Relaxed structures: P21 HfZrO4(001) [ferroelectric hafnia (100)] on I41/a HfGeO4(001)

1 cell of HfZrO4(001) on 1 of HfGeO4(001), with [100] along [100]; the film is strained by −3.8% and −4.2% in the plane and +3.2% along its normal. The learned potential PET-MAD placed the film on the substrate, for up to three pairs of terminations. DFT then relaxed up to 6 Å on each side of the interface, with the rest of the substrate held and the rest of the film rigid, and the same atoms of each slab alone.

The interface (7 Ge, 15 Hf, 60 O and 8 Zr atoms), relaxed in r2SCAN+rVV10:
90
Lattice="4.8456 0 0 0 4.8456 0 0 0 53.76" pbc="T T F"
O 1.048 1.24 7.178
O 3.796 3.604 7.179
Ge 0 4.843 7.898
Hf 2.422 2.421 8.154
O 3.603 0.878 8.848
O 1.244 3.966 8.847
O 1.32 1.579 9.87
O 3.525 3.266 9.87
Ge 0 2.422 10.686
Hf 2.423 4.844 10.682
O 4.005 1.115 11.537
O 0.842 3.731 11.537
O 1.584 1.122 12.451
O 3.261 3.724 12.451
Hf 0 0 13.314
Ge 2.423 2.423 13.314
O 3.724 1.584 14.178
O 1.122 3.261 14.178
O 1.122 0.839 15.064
O 3.724 4.007 15.064
Ge 2.423 0 15.928
Hf 0 2.423 15.928
O 3.261 1.301 16.791
O 1.584 3.545 16.791
O 0.839 1.301 17.677
O 4.007 3.545 17.677
Ge 0 0 18.541
Hf 2.423 2.423 18.541
O 3.538 0.831 19.392
O 1.289 4.007 19.417
O 1.298 1.589 20.284
O 3.554 3.26 20.308
Hf 2.423 0.002 21.159
Ge 0.007 2.415 21.166
O 4.009 1.1 21.989
O 0.847 3.687 22.078
O 1.553 1.164 22.87
O 3.248 3.745 22.927
Hf 0.001 0 23.79
Ge 2.398 2.434 23.752
O 3.73 1.608 24.532
O 1.312 3.36 24.811
O 1.104 0.911 25.372
O 3.867 4.05 25.628
Hf 4.81 2.294 26.281
Hf 2.26 4.718 26.631
O 3.128 1.696 27.145
O 0.893 3.504 27.661
O 0.874 1.081 27.954
O 3.13 4.168 28.489
Zr 2.222 2.28 28.999
Zr 0.002 4.708 29.366
O 3.954 1.765 29.854
O 1.356 3.495 30.465
O 1.353 1.071 30.631
O 3.937 4.168 31.229
Hf 0.005 2.297 31.704
Hf 2.218 4.718 32.08
O 3.126 1.741 32.555
O 0.868 3.49 33.165
O 0.861 1.066 33.298
O 3.104 4.182 33.927
Zr 2.217 2.281 34.411
Zr 4.837 4.707 34.787
O 3.951 1.77 35.273
O 1.35 3.494 35.9
O 1.344 1.071 36.034
O 3.936 4.168 36.645
Hf 0.004 2.297 37.12
Hf 2.217 4.718 37.496
O 3.125 1.741 37.971
O 0.867 3.49 38.581
O 0.86 1.066 38.715
O 3.103 4.182 39.343
Zr 2.216 2.281 39.827
Zr 4.836 4.707 40.204
O 3.95 1.77 40.689
O 1.348 3.504 41.275
O 1.326 1.079 41.515
O 3.906 4.117 42.031
Hf 4.84 2.322 42.555
Hf 2.239 4.732 42.915
O 3.223 1.622 43.478
O 0.925 3.517 43.899
O 0.952 1.097 44.346
O 3.237 3.986 44.698
Zr 2.256 2.373 45.362
Zr 4.787 4.741 45.604
O 3.592 1.316 46.387
O 1.09 3.476 46.584

The strained slab of P21 HfZrO4(001) [ferroelectric hafnia (100)] alone (8 Hf, 32 O and 8 Zr atoms), relaxed in r2SCAN+rVV10:
48
Lattice="4.8456 0 0 0 4.8456 0 0 0 34.56" pbc="T T F"
O 1.093 1.048 6.659
O 3.577 3.738 6.87
Hf 4.772 2.315 7.603
Hf 2.243 4.804 7.867
O 3.267 1.536 8.526
O 0.943 3.5 8.832
O 0.934 1.082 9.321
O 3.179 4.078 9.763
Zr 2.246 2.294 10.316
Zr 4.831 4.727 10.673
O 3.935 1.724 11.198
O 1.335 3.502 11.744
O 1.352 1.08 11.972
O 3.935 4.168 12.549
Hf 0.002 2.297 13.025
Hf 2.215 4.718 13.4
O 3.124 1.741 13.875
O 0.866 3.489 14.485
O 0.858 1.065 14.619
O 3.101 4.181 15.248
Zr 2.215 2.281 15.732
Zr 4.835 4.706 16.108
O 3.948 1.769 16.593
O 1.347 3.494 17.22
O 1.342 1.07 17.355
O 3.934 4.168 17.965
Hf 0.001 2.297 18.441
Hf 2.214 4.718 18.816
O 3.123 1.741 19.291
O 0.865 3.489 19.902
O 0.857 1.065 20.035
O 3.1 4.181 20.664
Zr 2.213 2.281 21.148
Zr 4.834 4.706 21.524
O 3.947 1.769 22.009
O 1.346 3.503 22.596
O 1.324 1.078 22.835
O 3.903 4.117 23.351
Hf 4.838 2.321 23.876
Hf 2.236 4.732 24.235
O 3.22 1.622 24.798
O 0.922 3.517 25.22
O 0.95 1.096 25.667
O 3.235 3.985 26.019
Zr 2.254 2.373 26.682
Zr 4.784 4.741 26.924
O 3.59 1.316 27.707
O 1.088 3.476 27.905

The interface (7 Ge, 15 Hf, 60 O and 8 Zr atoms), relaxed in r2SCAN+rVV10:
90
Lattice="4.8456 0 0 0 4.8456 0 0 0 53.76" pbc="T T F"
O 1.048 1.24 7.18
O 3.796 3.604 7.18
Ge 0 4.843 7.899
Hf 2.422 2.421 8.156
O 3.603 0.878 8.849
O 1.244 3.966 8.849
O 1.32 1.579 9.871
O 3.525 3.266 9.872
Ge 0 2.422 10.688
Hf 2.423 4.844 10.683
O 4.005 1.115 11.539
O 0.842 3.731 11.538
O 1.584 1.122 12.453
O 3.261 3.724 12.453
Hf 0 0 13.316
Ge 2.423 2.423 13.316
O 3.724 1.584 14.179
O 1.122 3.261 14.179
O 1.122 0.839 15.066
O 3.724 4.007 15.066
Ge 2.423 0 15.929
Hf 0 2.423 15.929
O 3.261 1.301 16.793
O 1.584 3.545 16.793
O 0.839 1.301 17.679
O 4.007 3.545 17.679
Ge 0 0 18.542
Hf 2.423 2.423 18.542
O 3.538 0.831 19.393
O 1.29 4.007 19.418
O 1.299 1.588 20.285
O 3.554 3.26 20.309
Hf 2.423 0.001 21.16
Ge 0.007 2.415 21.167
O 4.008 1.101 21.99
O 0.849 3.686 22.079
O 1.551 1.164 22.871
O 3.251 3.743 22.928
Hf 0.002 0.001 23.792
Ge 2.396 2.433 23.751
O 3.719 1.6 24.535
O 1.317 3.362 24.811
O 1.101 0.913 25.375
O 3.882 4.061 25.635
Zr 4.801 2.283 26.307
Zr 2.256 4.701 26.641
O 3.096 1.714 27.165
O 0.881 3.504 27.71
O 0.864 1.076 27.985
O 3.143 4.138 28.506
Hf 2.204 2.286 29.012
Hf 4.84 4.715 29.382
O 3.916 1.731 29.864
O 1.337 3.489 30.453
O 1.341 1.069 30.626
O 3.938 4.181 31.234
Zr 4.825 2.281 31.718
Zr 2.205 4.706 32.095
O 3.091 1.769 32.58
O 0.847 3.494 33.207
O 0.852 1.07 33.342
O 3.106 4.167 33.952
Hf 2.193 2.296 34.428
Hf 4.825 4.717 34.803
O 3.917 1.74 35.278
O 1.329 3.489 35.888
O 1.337 1.065 36.022
O 3.939 4.181 36.651
Zr 4.826 2.281 37.134
Zr 2.206 4.706 37.511
O 3.092 1.769 37.996
O 0.848 3.494 38.623
O 0.853 1.07 38.758
O 3.107 4.167 39.368
Hf 2.194 2.296 39.844
Hf 4.827 4.717 40.219
O 3.918 1.74 40.694
O 1.328 3.501 41.271
O 1.318 1.078 41.5
O 3.91 4.133 42.041
Zr 4.813 2.302 42.572
Zr 2.223 4.715 42.926
O 3.175 1.635 43.495
O 0.916 3.499 43.924
O 0.929 1.078 44.403
O 3.24 3.958 44.723
Hf 2.228 2.372 45.376
Hf 4.756 4.738 45.637
O 3.557 1.302 46.387
O 1.069 3.464 46.587

The strained slab of P21 HfZrO4(001) [ferroelectric hafnia (100)] alone (8 Hf, 32 O and 8 Zr atoms), relaxed in r2SCAN+rVV10:
48
Lattice="4.8456 0 0 0 4.8456 0 0 0 34.56" pbc="T T F"
O 1.087 1.05 6.661
O 3.597 3.754 6.865
Zr 4.765 2.303 7.627
Zr 2.238 4.786 7.875
O 3.225 1.549 8.546
O 0.941 3.495 8.882
O 0.909 1.076 9.343
O 3.202 4.041 9.771
Hf 2.224 2.295 10.322
Hf 4.82 4.73 10.688
O 3.891 1.687 11.207
O 1.314 3.491 11.724
O 1.334 1.073 11.967
O 3.932 4.177 12.553
Zr 4.819 2.276 13.037
Zr 2.199 4.702 13.413
O 3.085 1.765 13.898
O 0.841 3.489 14.525
O 0.846 1.065 14.66
O 3.1 4.163 15.27
Hf 2.187 2.292 15.746
Hf 4.819 4.713 16.121
O 3.911 1.736 16.596
O 1.323 3.485 17.207
O 1.331 1.061 17.34
O 3.933 4.177 17.969
Zr 4.82 2.276 18.453
Zr 2.2 4.702 18.829
O 3.086 1.765 19.314
O 0.842 3.489 19.941
O 0.847 1.065 20.076
O 3.101 4.163 20.686
Hf 2.188 2.292 21.162
Hf 4.82 4.713 21.538
O 3.912 1.736 22.013
O 1.322 3.497 22.59
O 1.312 1.073 22.819
O 3.904 4.129 23.359
Zr 4.807 2.298 23.89
Zr 2.217 4.711 24.245
O 3.169 1.631 24.813
O 0.91 3.494 25.242
O 0.923 1.074 25.722
O 3.234 3.954 26.041
Hf 2.221 2.368 26.695
Hf 4.75 4.733 26.955
O 3.55 1.298 27.705
O 1.063 3.46 27.905
